Relaxed structures: amorphous SiO2/HfO2 with an oxide layer of 50% Eu and 50% Lu

Each slab has the added oxide between SiO2 below and HfO2 above. Learned potentials melted, quenched and relaxed it. DFT then relaxed only its middle, for up to 12 steps.

A slab (Eu4Hf24Lu4O108Si24), relaxed in r2SCAN:
164
Lattice="10.5 0 0 0 10.5 0 0 0 29" pbc="T T F"
O 8.869 8.301 5.179
O 10.175 5.834 5.3
O 0.759 0.532 5.436
O 6.502 7.397 5.426
O 6.655 10.052 5.429
O 0.396 3.266 5.482
O 6.299 2.237 5.565
O 8.28 4 5.58
O 0.887 8.255 5.741
Si 7.415 8.677 5.823
Si 10.03 7.358 5.867
Si 9.808 4.388 5.974
O 5.803 4.938 5.978
Si 6.811 3.659 6.172
Si 0.844 1.93 6.287
Si 6.358 0.833 6.41
Si 0.954 9.727 6.422
Si 6.037 6.415 6.621
O 2.39 1.992 6.85
O 4.859 0.7 7.126
O 2.43 9.941 7.09
O 7.738 0.859 7.309
O 4.779 7.23 7.263
O 9.678 7.114 7.43
O 10.159 9.803 7.444
O 10.222 1.77 7.486
O 7.6 8.695 7.465
Si 3.263 0.778 7.56
O 9.866 4.404 7.589
O 6.827 3.411 7.768
O 7.197 6.24 7.78
Si 9.21 0.554 7.956
Si 8.287 7.394 8.198
O 2.878 5.903 8.33
O 4.265 3.652 8.587
Si 3.914 7.117 8.606
O 3.1 0.64 9.147
Si 5.821 3.372 9.076
O 1.58 3.832 9.092
Si 0.002 4.27 9.078
O 3.249 8.493 9.106
Si 3.033 4.525 9.209
O 9.227 0.63 9.572
O 5.012 6.836 9.773
O 8.382 7.383 9.794
O 5.833 1.965 9.931
O 10.439 5.703 9.853
O 9.652 3.216 9.974
Si 3.307 9.795 10.042
O 6.178 4.518 10.171
Si 9.883 1.733 10.596
Si 9.675 6.887 10.642
O 3.586 4.964 10.697
O 0.08 8.242 10.672
Si 5.128 5.599 10.813
O 4.678 10.187 10.835
O 0.96 1.504 10.886
Si 4.931 1.315 11.133
O 3.537 2.146 11.226
O 2.226 9.601 11.215
Si 0.897 8.981 11.831
Si 2.05 2.208 11.918
O 9.115 1.545 12.015
O 1.521 3.708 12.145
O 9.391 6.404 12.159
O 5.562 6.077 12.261
O 5.536 1.169 12.633
O 0.17 10.029 12.797
O 1.252 7.719 12.866
O 8.15 9.681 12.969
Si 9.245 0.315 13.087
Eu 0.692 5.276 13.25
O 2.189 1.429 13.33
O 3.622 8.575 13.564
Eu 8.247 7.63 13.789
Hf 4.994 10.18 13.821
Lu 4.986 6.676 14.127
Si 2.31 7.834 14.104
O 6.099 8.594 14.118
O 2.619 6.243 14.377
O 9.339 1.033 14.579
O 4.912 4.769 15.047
O 0.945 3.73 15.13
O 10.03 6.107 15.088
O 6.22 0.49 15.34
Lu 1.661 1.684 15.253
O 6.855 6.538 15.309
O 3.628 0.132 15.362
O 1.622 8.549 15.406
O 8.416 3.524 15.802
O 8.693 8.626 15.759
Hf 7.871 1.563 15.889
O 3.267 2.745 16.144
Lu 3.156 4.848 16.117
O 4.199 7.718 16.203
Hf 10.077 4.454 16.366
Lu 6.481 4.738 16.352
Eu 6.57 8.557 16.409
Hf 4.672 1.49 16.7
Eu 10.321 7.657 16.737
O 6.277 2.597 16.796
Hf 3.056 9.159 16.761
O 1.837 0.566 17.302
O 1.349 5.579 17.305
O 8.391 0.577 17.509
O 4.966 9.962 17.48
O 8.924 5.84 17.599
O 4.779 5.245 17.691
O 0.087 3.356 18.044
O 1.657 8.358 18.182
O 6.631 7.466 18.439
O 4.17 1.497 18.653
O 9.153 8.437 18.873
Hf 1.788 1.36 19.119
Hf 1.184 4.668 19.054
Hf 5.087 6.394 19.212
Hf 8.698 10.314 19.24
Hf 8.369 6.598 19.326
O 4.188 8.309 19.323
O 2.363 3.176 19.414
Hf 4.886 10.329 19.408
O 6.8 0.012 19.939
O 10.46 0.439 19.866
O 2.987 6.079 19.859
Hf 2.325 8.084 19.936
O 6.744 5.521 19.997
O 10.192 5.683 19.999
O 2.889 10.302 20.016
O 1.462 1.658 21.592
O 4.966 1.653 21.591
O 8.47 1.657 21.596
O 1.466 6.909 21.604
O 4.968 6.904 21.601
O 8.473 6.906 21.6
O 1.469 4.381 21.8
O 4.965 4.377 21.79
O 8.471 4.38 21.795
O 1.47 9.629 21.792
O 4.971 9.627 21.786
O 8.474 9.629 21.789
Hf 3.22 0.244 22.071
Hf 6.722 0.244 22.075
Hf 10.221 0.248 22.078
Hf 3.219 5.495 22.087
Hf 6.718 5.495 22.081
Hf 10.22 5.498 22.088
Hf 1.467 2.906 23.182
Hf 4.966 2.906 23.177
Hf 8.468 2.909 23.182
Hf 1.471 8.162 23.187
Hf 4.972 8.16 23.181
Hf 8.473 8.16 23.182
O 3.216 1.613 23.543
O 6.717 1.613 23.548
O 10.218 1.615 23.552
O 3.22 4.055 23.614
O 6.715 4.055 23.605
O 10.217 4.057 23.614
O 3.22 6.867 23.558
O 6.723 6.864 23.552
O 10.22 6.868 23.562
O 3.223 9.309 23.605
O 6.721 9.307 23.603
O 10.222 9.311 23.609

A slab (Eu4Hf24Lu4O108Si24), relaxed in r2SCAN:
164
Lattice="10.5 0 0 0 10.5 0 0 0 29" pbc="T T F"
O 4.819 0.511 5.183
O 2.461 5.691 5.346
O 5.513 8.206 5.335
O 1.726 8.403 5.45
O 10.147 10.12 5.423
O 2.208 0.648 5.511
O 3.628 3.132 5.537
O 5.112 5.533 5.524
O 7.657 6.452 5.488
O 7.354 10.024 5.451
O 10.402 6.494 5.717
Si 5.764 9.775 5.778
Si 3.611 1.467 5.859
Si 3.704 4.766 5.949
Si 6.106 6.777 5.927
Si 1.202 9.896 5.929
Si 1.471 6.856 5.984
Si 8.765 9.824 6.268
Si 8.962 6.721 6.459
O 8.879 8.307 6.864
O 5.441 9.821 7.385
O 8.666 0.412 7.457
O 3.866 1.414 7.46
O 6.324 6.992 7.532
O 1.096 9.805 7.534
O 8.414 3.063 7.605
O 3.632 4.993 7.57
O 1.766 6.825 7.593
O 8.94 5.704 7.738
Si 5.03 0.634 8.277
O 6.371 1.542 8.327
Si 7.987 1.631 8.254
Si 3.048 6.274 8.415
Si 8.961 4.293 8.535
O 4.09 7.516 8.613
O 0.04 3.918 8.896
Si 5.665 7.366 8.95
Si 0.963 10.204 9.074
O 0.955 1.326 9.232
O 4.554 0.227 9.747
O 10.072 9.697 9.728
O 8.475 1.551 9.794
O 7.837 4.367 9.766
O 2.795 5.616 9.847
O 5.849 6.052 9.81
Si 0.773 2.809 9.888
O 2.047 9.314 9.906
O 6.304 8.456 9.959
O 2.284 3.179 10.295
O 4.925 3.867 10.386
Si 6.36 4.724 10.471
Si 3.363 4.322 10.651
O 10.279 2.793 11.194
Si 8.91 1.872 11.322
Si 9.77 9.583 11.307
Si 4.624 0.27 11.387
O 8.472 8.654 11.375
Si 6.847 8.704 11.493
Si 2.187 8.881 11.476
O 4.539 1.738 11.934
O 2.49 7.352 11.866
O 6.069 10.092 11.886
O 9.404 0.488 12.016
O 6.638 4.905 12.036
O 3.412 9.812 11.984
O 0.657 9.162 12.117
O 7.833 2.605 12.221
O 3.202 4.799 12.217
O 0.582 5.646 12.794
Si 2.175 6.007 12.768
O 6.631 7.712 12.764
Lu 8.453 4.589 12.975
Eu 5.495 3.097 13.298
O 8.616 6.502 14.125
Si 7.572 7.769 14.164
O 8.314 9.232 14.236
O 2.53 6.282 14.322
O 7.331 3.883 14.499
O 5.127 1.386 14.63
O 10.146 2.09 14.84
Lu 0.189 6.319 14.834
Eu 0.012 10.205 14.866
Lu 6.337 10.184 15.116
O 2.022 0.89 15.392
O 6.502 7.884 15.4
O 3.183 3.338 15.547
O 0.645 8.097 15.67
O 0.832 4.679 15.904
Hf 1.111 2.704 16.049
Eu 8.419 2.768 16.083
O 7.378 0.952 16.239
Hf 3.792 1.432 16.165
Lu 2.982 5.35 16.166
O 4.986 10.334 16.769
O 10.295 10.182 16.948
O 10.245 2.398 17.567
O 4.623 5.595 17.582
O 2.308 2.031 17.747
O 4.902 2.54 17.702
O 2.152 6.491 17.739
Eu 6.253 7.616 17.712
Hf 0.802 8.074 17.738
O 7.328 5.687 17.913
O 9.747 6.893 18.033
O 2.251 9.629 17.977
O 7.291 9.573 18.042
O 7.422 2.692 18.133
Hf 6.284 0.853 18.171
Hf 0.743 0.627 18.428
Hf 5.976 4.23 18.425
O 4.581 7.856 19.165
O 10.468 9.187 19.22
O 4.62 0.636 19.389
Hf 8.697 5.959 19.434
Hf 3.267 6.054 19.412
Hf 3.37 2.563 19.491
Hf 3.44 9.469 19.548
Hf 8.876 2.741 19.591
O 9.868 4.382 19.554
Hf 8.6 9.63 19.591
O 9.787 0.97 19.741
O 4.643 4.233 19.818
O 2.216 4.259 19.86
O 7.651 7.771 19.932
O 7.309 0.809 19.973
O 2.117 0.851 20.028
O 7.328 4.31 20.038
O 2.161 7.744 20.006
O 3.288 2.552 21.614
O 8.541 2.552 21.632
O 3.284 6.05 21.614
O 8.536 6.056 21.631
O 3.29 9.565 21.615
O 8.545 9.562 21.632
O 0.759 2.552 21.819
O 6.015 2.554 21.824
O 0.756 6.051 21.815
O 6.011 6.056 21.818
O 0.762 9.554 21.82
O 6.016 9.557 21.823
Hf 1.876 0.804 22.101
Hf 7.13 0.805 22.118
Hf 1.872 4.302 22.098
Hf 7.126 4.304 22.114
Hf 1.871 7.803 22.097
Hf 7.126 7.805 22.115
Hf 9.793 2.55 23.215
Hf 4.536 2.553 23.205
Hf 9.79 6.05 23.214
Hf 4.534 6.053 23.203
Hf 4.538 9.557 23.203
Hf 9.795 9.552 23.215
O 0.442 0.801 23.635
O 3.245 0.809 23.576
O 5.685 0.804 23.637
O 8.499 0.804 23.594
O 0.438 4.301 23.633
O 3.241 4.305 23.571
O 5.681 4.307 23.632
O 8.495 4.303 23.588
O 0.438 7.798 23.63
O 3.242 7.806 23.566
O 5.681 7.804 23.634
O 8.496 7.804 23.588

A slab (Eu4Hf24Lu4O108Si24), relaxed in r2SCAN:
164
Lattice="10.5 0 0 0 10.5 0 0 0 29" pbc="T T F"
O 3.666 2.724 5.238
O 3.032 5.545 5.162
O 1.016 7.548 5.196
O 10.329 9.98 5.387
O 8.821 7.913 5.463
O 4.324 0.111 5.623
O 6.169 8.656 5.587
O 1.853 0.997 5.769
O 6.963 6.157 5.826
Si 2.386 6.914 5.843
O 3.54 8.05 5.824
O 9.912 2.078 5.883
Si 3.625 4.202 5.928
Si 10.304 8.427 5.865
Si 3.38 1.358 6.09
Si 7.364 7.682 6.13
Si 0.332 0.782 6.205
Si 4.714 9.126 6.168
O 7.902 3.769 6.315
O 5.187 4.408 6.295
O 10.488 4.592 6.607
Si 6.7 4.818 6.672
Si 9.413 3.357 6.75
O 2.556 3.998 7.151
O 1.871 6.428 7.327
O 10.494 8.426 7.495
Si 1.29 4.928 7.563
O 3.558 1.579 7.697
O 7.48 7.823 7.729
O 0.295 0.471 7.809
O 4.841 9.188 7.769
O 9.469 2.91 8.311
O 6.757 5.049 8.284
Si 10.331 9.633 8.584
O 4.723 3.605 8.911
Si 4.282 2.071 9.061
O 0.963 4.498 9.065
O 8.772 9.653 9.055
O 5.455 0.93 9.159
Si 7.749 8.424 9.185
Si 5.044 9.859 9.188
Si 5.78 4.652 9.523
Si 10.131 3.736 9.578
O 6.405 9.123 9.825
O 0.72 9.379 9.862
O 9.131 4.945 9.971
O 5.107 6.022 10.08
O 8.063 7.322 10.32
O 3.96 9.47 10.293
O 3.496 1.969 10.489
O 6.41 3.77 10.726
O 2.51 6.505 10.775
O 0.054 2.872 10.89
Si 8.871 6.109 11.068
Si 3.995 6.257 11.28
Eu 2 8.553 11.281
O 10.149 6.727 11.803
O 8.268 2.464 11.905
Lu 5.624 9.093 11.87
Si 3.737 1.363 11.972
Si 7.27 3.768 12.087
O 7.878 5.321 12.133
O 4.227 4.94 12.2
O 4.332 7.564 12.206
O 2.407 0.449 12.299
O 5.053 0.521 12.271
Si 9.845 2.59 12.34
O 0.022 1.274 13.057
O 3.785 2.558 13.137
O 1.824 4.322 13.201
Si 3.367 4.171 13.31
O 9.74 3.784 13.423
O 0.913 9.202 13.439
Si 1.259 0.298 13.457
O 6.612 3.525 13.557
Eu 0.335 5.788 13.668
O 6.358 8.912 13.86
O 4.008 4.5 14.81
O 8.84 6.313 14.822
O 1.944 0.454 14.943
Lu 5.216 2.627 14.929
Eu 8.307 4.221 15.148
O 1.773 6.829 15.068
Si 5.366 9.35 15.087
O 5.122 0.471 15.209
Lu 8.16 8.127 15.335
O 3.825 8.836 15.436
Lu 1.337 8.763 15.607
O 9.835 9.028 16.099
O 10.123 3.712 16.181
O 6.347 8.736 16.227
O 6.656 3.145 16.32
Eu 3.433 6.172 16.253
Hf 3.378 0.367 16.448
O 3.655 2.283 16.709
O 1.793 10.305 17.573
O 8.151 7.514 17.736
O 1.654 4.982 17.841
O 4.918 7.117 17.75
O 0.999 7.688 17.773
O 4.759 10.081 17.847
O 8.217 4.86 17.876
O 4.738 4.465 18.01
O 8.038 9.993 18.017
Hf 10.107 3.703 18.061
Hf 9.779 8.719 18.136
Hf 6.704 3.517 18.246
Hf 6.312 8.56 18.227
Hf 2.93 3.438 18.339
O 1.039 2.403 18.595
O 8.631 2.417 18.61
O 6.261 1.821 19.231
Hf 1.513 0.592 19.407
Hf 1.253 6.379 19.379
Hf 8.07 0.739 19.477
O 3.253 1.834 19.47
Hf 4.718 6.01 19.493
Hf 8.243 6.149 19.474
Hf 4.719 0.518 19.586
O 3.04 7.052 19.651
O 6.494 7.191 19.741
O 9.869 7.402 19.712
O 10.084 10.252 19.674
O 10.075 4.857 19.823
O 3.122 4.527 20.016
O 6.589 4.67 19.958
O 3.023 9.91 20.045
O 6.454 9.863 19.984
O 1.279 0.59 21.609
O 4.786 0.592 21.604
O 8.289 0.586 21.613
O 1.275 5.838 21.609
O 4.785 5.837 21.605
O 8.281 5.837 21.609
O 1.279 3.313 21.798
O 4.782 3.316 21.799
O 8.28 3.309 21.798
O 1.284 8.565 21.801
O 4.787 8.567 21.789
O 8.29 8.562 21.801
Hf 3.03 4.433 22.091
Hf 6.534 4.434 22.093
Hf 10.029 4.432 22.091
Hf 3.037 9.685 22.087
Hf 6.54 9.685 22.087
Hf 10.036 9.685 22.098
Hf 1.282 1.849 23.19
Hf 8.282 1.848 23.194
Hf 4.784 1.85 23.188
Hf 1.28 7.099 23.19
Hf 4.783 7.102 23.183
Hf 8.283 7.097 23.191
O 3.038 0.561 23.555
O 6.534 0.561 23.557
O 10.037 0.56 23.57
O 3.031 3.002 23.618
O 6.531 3.002 23.622
O 10.03 3 23.619
O 3.031 5.813 23.555
O 6.534 5.811 23.561
O 10.031 5.808 23.561
O 3.037 8.252 23.612
O 6.531 8.253 23.613
O 10.033 8.25 23.626

A slab (Eu4Hf24Lu4O108Si24), relaxed in r2SCAN:
164
Lattice="10.5 0 0 0 10.5 0 0 0 29" pbc="T T F"
O 9.397 2.346 5.204
O 0.727 4.237 5.237
O 8.346 4.826 5.211
Si 9.644 3.925 5.605
O 1.41 1.772 5.673
O 10.32 10.194 5.694
O 6.551 6.678 5.817
O 3.377 3.662 5.881
Si 10.37 1.303 5.99
Si 1.814 3.294 6.084
O 2.364 9.515 6.198
Si 7.235 5.285 6.327
O 4.699 8.564 6.422
O 6.019 4.172 6.472
Si 0.819 9.331 6.649
O 4.219 6.012 6.742
Si 5.361 7.169 6.809
Si 4.443 4.417 6.865
O 0.429 7.787 6.978
O 9.6 4.135 7.192
Si 3.451 9.07 7.327
O 9.992 1.498 7.571
O 1.483 3.366 7.682
O 7.773 5.666 7.837
O 0.869 9.965 8.149
O 2.749 7.837 8.164
Si 0.24 4.218 8.311
Si 1.226 7.245 8.326
O 5.928 7.349 8.337
O 4.053 10.207 8.33
O 4.112 3.984 8.389
O 0.948 5.666 8.422
Si 10.428 0.563 8.824
Si 7.053 6.419 9.076
O 9.034 0.086 9.536
O 10.207 3.598 9.668
O 0.638 7.781 9.733
Si 4.737 0.332 9.757
O 8.12 7.384 9.834
O 6.417 0.283 9.918
O 4.441 1.962 9.922
Si 3.769 3.441 9.867
O 0.822 1.189 9.986
O 2.199 3.277 10.219
O 6.531 5.37 10.225
Si 0.762 2.697 10.527
Si 7.862 0.189 10.661
O 4.009 4.664 10.981
O 4.115 10.019 10.965
Si 0.836 7.29 11.244
O 1.564 5.832 11.328
Si 8.282 7.729 11.41
O 7.967 9.317 11.603
O 8.238 1.419 11.736
O 8.321 4.151 11.678
Si 7.027 5.138 11.786
O 9.807 7.372 11.932
O 0.078 2.702 11.963
Si 2.843 5.099 12.07
O 1.536 8.349 12.186
Si 8.988 2.815 12.304
O 7.383 6.675 12.264
O 2.439 3.707 12.787
O 6.075 4.453 12.897
Eu 3.216 9.693 12.873
O 3.222 6.079 13.322
O 3.177 1.262 13.755
O 9.045 2.874 13.907
Si 2.93 2.84 14.048
Lu 0.199 8.286 13.981
O 0.408 10.328 14.117
O 6.521 2.089 14.233
Si 5.971 3.618 14.318
O 4.868 9.52 14.293
Eu 8.599 0.712 14.633
O 4.364 3.353 14.627
O 0.747 5.99 14.593
Si 2.307 6.442 14.685
O 2.265 8.113 14.698
O 8.847 8.752 14.892
Lu 5.048 0.858 15.238
O 1.767 2.874 15.158
O 6.583 4.444 15.542
Lu 1.414 0.809 15.675
Eu 10.273 3.831 15.651
O 3.123 6.103 16.017
O 9.941 1.498 16.137
Eu 4.149 8.34 16.127
O 6.85 10.461 16.064
O 6.255 7.202 16.168
O 3.321 0.176 16.274
Hf 7.657 8.549 16.382
O 8.805 4.775 17.075
Hf 6.663 5.426 17.253
O 1.122 4.532 17.716
O 4.796 4.666 17.788
O 8.352 7.147 17.815
O 1.371 9.824 17.819
O 1.504 1.811 17.923
O 4.931 1.788 17.892
O 4.975 9.7 17.943
O 8.274 9.692 17.938
O 1.22 7.053 18.012
O 4.424 7.202 18.015
O 8.197 1.784 18.106
Hf 2.995 5.785 18.162
Hf 3.128 0.479 18.334
Lu 10.055 0.546 18.285
Hf 10.079 5.838 18.319
Hf 6.595 0.535 18.377
O 6.84 4.322 19.042
Hf 4.872 3.265 19.325
Hf 1.32 3.159 19.407
O 3.033 4.28 19.528
Hf 1.321 8.471 19.479
Hf 8.33 3.113 19.556
O 9.983 4.32 19.616
Hf 4.885 8.358 19.564
Hf 8.289 8.377 19.584
O 3.09 9.537 19.717
O 10.065 9.48 19.729
O 6.624 9.661 19.833
O 3.142 1.832 19.91
O 10.133 1.849 19.95
O 6.495 1.906 19.979
O 2.966 6.987 19.977
O 9.956 6.998 19.974
O 6.558 7.131 19.952
O 1.298 2.986 21.606
O 4.804 2.982 21.604
O 8.304 2.984 21.604
O 1.296 8.238 21.618
O 4.803 8.234 21.616
O 8.305 8.236 21.617
O 1.305 0.458 21.804
O 4.805 0.456 21.801
O 8.306 0.456 21.804
O 1.306 5.711 21.811
O 4.806 5.709 21.807
O 8.307 5.709 21.809
Hf 3.055 1.572 22.087
Hf 6.557 1.571 22.087
Hf 10.055 1.574 22.09
Hf 3.056 6.824 22.101
Hf 6.558 6.823 22.101
Hf 10.055 6.827 22.104
Hf 1.306 4.235 23.193
Hf 4.806 4.234 23.19
Hf 8.307 4.233 23.192
Hf 1.304 9.491 23.2
Hf 4.806 9.489 23.196
Hf 8.306 9.489 23.198
O 3.057 0.136 23.618
O 6.554 0.136 23.619
O 10.056 0.138 23.621
O 3.055 2.941 23.558
O 6.555 2.94 23.559
O 10.054 2.941 23.564
O 3.059 5.381 23.624
O 6.556 5.38 23.622
O 10.057 5.382 23.625
O 3.053 8.195 23.571
O 6.555 8.194 23.573
O 10.053 8.195 23.579

A slab (Eu4Hf24Lu4O108Si24), relaxed in r2SCAN:
164
Lattice="10.5 0 0 0 10.5 0 0 0 29" pbc="T T F"
O 6.332 1.3 5.144
O 9.19 0.723 5.164
O 3.861 0.31 5.307
O 1.359 10.039 5.39
O 3.289 8.157 5.571
O 3.444 5.372 5.723
Si 7.74 1.018 5.918
Si 10.483 0.13 6.036
Si 4.929 1.329 5.997
Si 2.856 9.693 5.953
O 4.402 2.863 6.078
Si 3.821 6.833 6.35
O 5.456 6.79 6.367
O 7.414 4.981 6.637
O 1.947 3.514 6.723
Si 3.469 4.04 6.673
O 8.003 7.577 6.733
O 7.447 10.14 6.7
O 0.426 1.409 6.906
O 7.867 2.301 6.905
O 9.841 3.925 6.871
O 9.927 9.384 6.909
Si 6.879 6.454 7.062
Si 0.567 2.962 7.297
Si 8.284 3.799 7.332
Si 8.409 9.022 7.338
O 5.157 0.792 7.531
O 3.045 9.826 7.583
O 3.082 6.84 7.828
O 3.98 4.497 8.178
O 5.314 8.679 8.351
Si 4.472 10.071 8.357
O 6.716 6.516 8.681
O 0.556 2.949 8.915
O 8.104 3.951 8.924
O 8.279 9.181 8.93
Si 3.462 5.815 8.992
Si 5.774 7.557 9.445
O 2.198 5.314 9.797
O 4.182 10.323 9.892
O 4.465 6.71 9.989
O 1.942 1.001 10.122
Si 0.887 2.184 10.284
Si 7.777 9.365 10.448
Si 7.564 4.157 10.504
O 6.645 8.165 10.702
O 6.947 0.205 10.811
O 10.01 1.496 10.836
O 6.317 5.059 10.915
Si 2.85 10.338 10.851
O 2.089 8.936 11.033
O 7.204 2.714 11.237
O 1.425 3.313 11.344
O 8.878 4.778 11.258
Si 1.897 4.858 11.309
O 9.13 9.473 11.371
O 0.687 5.893 11.703
Si 9.721 0.391 11.969
Si 7.004 1.328 11.991
O 3.414 0.34 12.248
O 3.067 5.305 12.285
Si 9.783 5.421 12.402
Eu 5.115 6.2 12.434
O 8.44 0.979 12.839
O 0.515 0.199 12.893
Eu 1.834 7.755 12.862
O 9.384 6.926 12.985
O 5.986 1.073 13.245
O 4.005 8.002 13.285
O 10.113 4.463 13.627
O 6.905 6.614 13.794
Lu 4.125 10.001 13.934
Si 8.352 7.243 14.217
Si 1.388 0.424 14.28
O 2.736 1.302 14.519
O 1.979 9.437 14.537
O 4.517 5.202 14.581
O 8.364 8.801 14.607
Eu 7.426 0.205 14.896
O 1.678 6.607 15.007
Eu 3.856 3.056 15.149
O 0.259 1.176 15.182
Lu 0.126 5.167 15.482
O 8.739 6.301 15.514
Lu 6.551 5.514 15.633
O 5.551 9.87 15.734
Hf 3.365 6.169 15.912
O 2.132 4.197 16.005
O 9.223 3.274 16.118
O 5.758 3.534 16.138
O 5.27 7.039 16.298
Si 9.872 1.787 16.358
O 8.696 0.686 16.669
Hf 5.248 8.789 17.41
O 3.3 7.539 17.596
O 0.296 2.247 17.68
O 3.708 2.449 17.714
O 3.774 5.002 17.681
O 7.212 5.129 17.701
O 3.568 10.056 17.728
O 0.162 4.852 17.779
O 0.318 7.618 17.786
O 7.175 8.12 17.827
O 0.421 10.194 17.771
Lu 9.136 8.986 17.854
O 7.227 2.575 18.061
Hf 5.5 3.705 18.136
Hf 1.989 3.775 18.073
Hf 8.841 3.844 18.184
Hf 1.919 8.987 18.235
O 5.721 10.491 18.835
Hf 3.79 1.002 19.182
Hf 7.175 6.593 19.24
Hf 0.273 1.008 19.341
Hf 0.174 6.345 19.308
Hf 3.752 6.363 19.318
Hf 7.261 1.107 19.371
O 8.909 10.495 19.365
O 1.991 5.225 19.466
O 5.49 5.236 19.523
O 8.883 5.308 19.543
O 5.311 7.76 19.606
O 1.934 2.472 19.678
O 8.988 7.755 19.722
O 2.033 10.449 19.684
O 5.371 2.392 19.773
O 9.114 2.536 19.752
O 1.978 7.725 19.816
O 0.21 1.344 21.393
O 3.707 1.345 21.394
O 7.209 1.344 21.394
O 0.211 6.595 21.397
O 3.708 6.594 21.398
O 7.206 6.596 21.398
O 0.207 3.866 21.585
O 3.708 3.866 21.59
O 7.209 3.866 21.588
O 0.208 9.116 21.588
O 3.711 9.118 21.587
O 7.207 9.116 21.591
Hf 1.957 2.748 21.878
Hf 5.458 2.749 21.878
Hf 8.958 2.748 21.878
Hf 1.959 7.999 21.881
Hf 5.457 7.997 21.884
Hf 8.958 7.998 21.882
Hf 0.209 0.083 22.974
Hf 3.71 0.083 22.976
Hf 7.209 0.082 22.977
Hf 0.209 5.332 22.976
Hf 3.707 5.332 22.979
Hf 7.208 5.332 22.977
O 5.459 1.366 23.346
O 8.958 1.368 23.347
O 1.957 1.372 23.351
O 1.955 4.181 23.405
O 5.459 4.177 23.407
O 8.959 4.179 23.405
O 1.958 6.623 23.354
O 5.455 6.617 23.353
O 8.958 6.619 23.351
O 1.959 9.432 23.404
O 5.457 9.426 23.412
O 8.959 9.428 23.409

A slab (Eu4Hf24Lu4O108Si24), relaxed in r2SCAN:
164
Lattice="10.5 0 0 0 10.5 0 0 0 29" pbc="T T F"
O 3.067 4.83 5.317
O 5.625 4.54 5.437
O 4.667 7.1 5.385
O 2.52 8.545 5.512
O 5.421 1.825 5.698
O 1.335 2.779 5.726
Si 4.436 5.567 5.831
O 0.04 7.7 5.847
O 4.965 9.688 5.83
O 0.708 10.421 5.769
O 9.241 5.176 5.957
Si 4.02 8.399 6.121
O 3.071 0.876 6.218
O 7.597 3.036 6.196
Si 1.106 8.886 6.229
Si 1.522 1.25 6.332
Si 5.995 3.208 6.302
Si 2.011 4.146 6.359
Si 4.64 0.647 6.463
Si 10.241 6.297 6.625
O 1.077 5.396 6.813
Si 8.636 4.002 6.927
O 4.352 5.691 7.452
O 9.753 3.099 7.668
O 2.792 3.655 7.712
O 5.402 3.393 7.826
O 3.855 8.33 7.751
O 1.115 1.322 7.877
O 1.316 8.785 7.856
O 5.012 0.699 8.047
O 9.558 6.74 8.044
O 7.817 4.798 8.083
Si 4.153 4.334 8.311
Si 10.461 2.067 8.685
Si 2.661 8.774 8.773
Si 8.626 5.834 9.013
O 9.57 0.763 9.191
O 2.933 10.233 9.354
Si 4.339 0.494 9.516
O 7.631 7.059 9.631
O 4.158 4.584 9.849
O 0.347 2.88 10.026
O 2.56 7.761 10.035
O 3.943 1.793 10.41
O 9.475 5.856 10.45
O 5.343 10.107 10.439
Si 9.298 0.022 10.621
O 9.451 8.865 10.705
Si 8.705 7.37 10.846
O 7.772 0.362 10.944
Si 4.532 4.881 11.369
Si 10.243 2.617 11.538
Si 6.346 0.15 11.595
O 5.99 5.456 11.62
Si 2.587 7.381 11.605
O 10.222 0.912 11.684
O 8.82 3.269 11.797
O 3.314 5.892 11.842
Si 4.216 2 12.022
O 5.786 1.543 12.202
O 4.139 3.599 12.274
O 1.148 7.104 12.27
O 8.209 7.127 12.355
O 3.585 8.26 12.547
O 0.835 3.064 12.653
O 6.448 9.544 12.772
Lu 8.042 4.876 12.902
Eu 5.794 7.274 13.12
O 3.361 1.271 13.152
Eu 1.655 5.045 13.516
Lu 10.272 8.009 13.853
O 1.383 9.477 13.893
O 8.847 9.544 13.861
Eu 1.087 1.161 14.015
O 9.785 5.771 14.02
O 6.469 5.394 14.188
Si 7.311 9.679 14.255
Hf 2.939 8.409 14.544
O 6.742 0.545 14.913
O 8.559 3.784 14.942
O 1.511 6.883 14.925
O 4.429 6.908 14.855
O 3.273 4.485 15.003
O 6.748 8.343 14.973
Lu 4.502 1.281 15.225
O 4.263 9.679 15.187
Si 9.64 4.882 15.411
O 9.859 0.9 15.533
O 0.601 4.127 15.501
O 2.421 1.933 15.626
O 5.764 3.049 15.608
Hf 5.176 4.952 15.619
O 0.014 8.622 16.045
Eu 7.785 2.071 16.119
Lu 5.238 8.239 16.514
Si 9.938 10.092 16.507
Hf 2.303 3.637 16.583
O 9.228 5.801 16.709
O 3.008 8.012 16.776
Hf 1.279 7.21 16.94
O 8.441 9.734 17.027
O 6.21 6.229 17.06
O 4.428 1.149 17.33
O 4.056 4.378 17.495
O 0.483 0.128 17.654
O 1.328 5.298 17.7
O 7.876 3.949 18.225
Hf 7.768 5.933 18.206
O 5.746 9.394 18.245
O 7.914 1.29 18.293
O 1.662 2.753 18.44
O 0.892 7.965 18.776
Hf 7.655 9.78 18.831
O 8.376 7.793 19.03
Hf 4.646 0.617 19.085
Hf 0.802 1.071 19.262
O 5.526 2.606 19.448
Hf 0.832 4.349 19.412
Hf 4.587 4.346 19.402
Hf 7.766 2.639 19.648
O 9.919 2.629 19.726
O 6.194 5.413 19.827
O 2.683 0.463 19.873
O 9.828 5.725 19.925
O 2.681 5.003 20.002
O 9.694 10.143 19.95
O 6.425 0.362 20.084
Hf 10.121 7.975 20.072
O 0.93 3.973 21.581
O 4.427 3.971 21.582
O 7.927 3.972 21.58
O 0.928 9.223 21.579
O 4.427 9.221 21.58
O 7.928 9.222 21.578
O 0.93 1.25 21.774
O 4.429 1.249 21.774
O 7.928 1.248 21.773
O 0.929 6.499 21.774
O 4.428 6.497 21.777
O 7.929 6.498 21.773
Hf 2.678 0.136 22.064
Hf 6.178 0.136 22.063
Hf 9.679 0.136 22.062
Hf 2.678 5.385 22.066
Hf 6.178 5.385 22.065
Hf 9.679 5.385 22.065
Hf 0.929 2.721 23.163
Hf 4.429 2.72 23.165
Hf 7.929 2.72 23.164
Hf 0.929 7.972 23.164
Hf 4.43 7.971 23.165
Hf 7.929 7.971 23.161
O 2.676 4.016 23.54
O 6.178 4.017 23.54
O 9.678 4.014 23.537
O 2.676 9.266 23.538
O 6.179 9.266 23.537
O 9.677 9.265 23.535
O 2.68 1.574 23.588
O 6.179 1.575 23.588
O 9.678 1.574 23.587
O 2.679 6.824 23.59
O 6.18 6.826 23.587
O 9.679 6.824 23.589
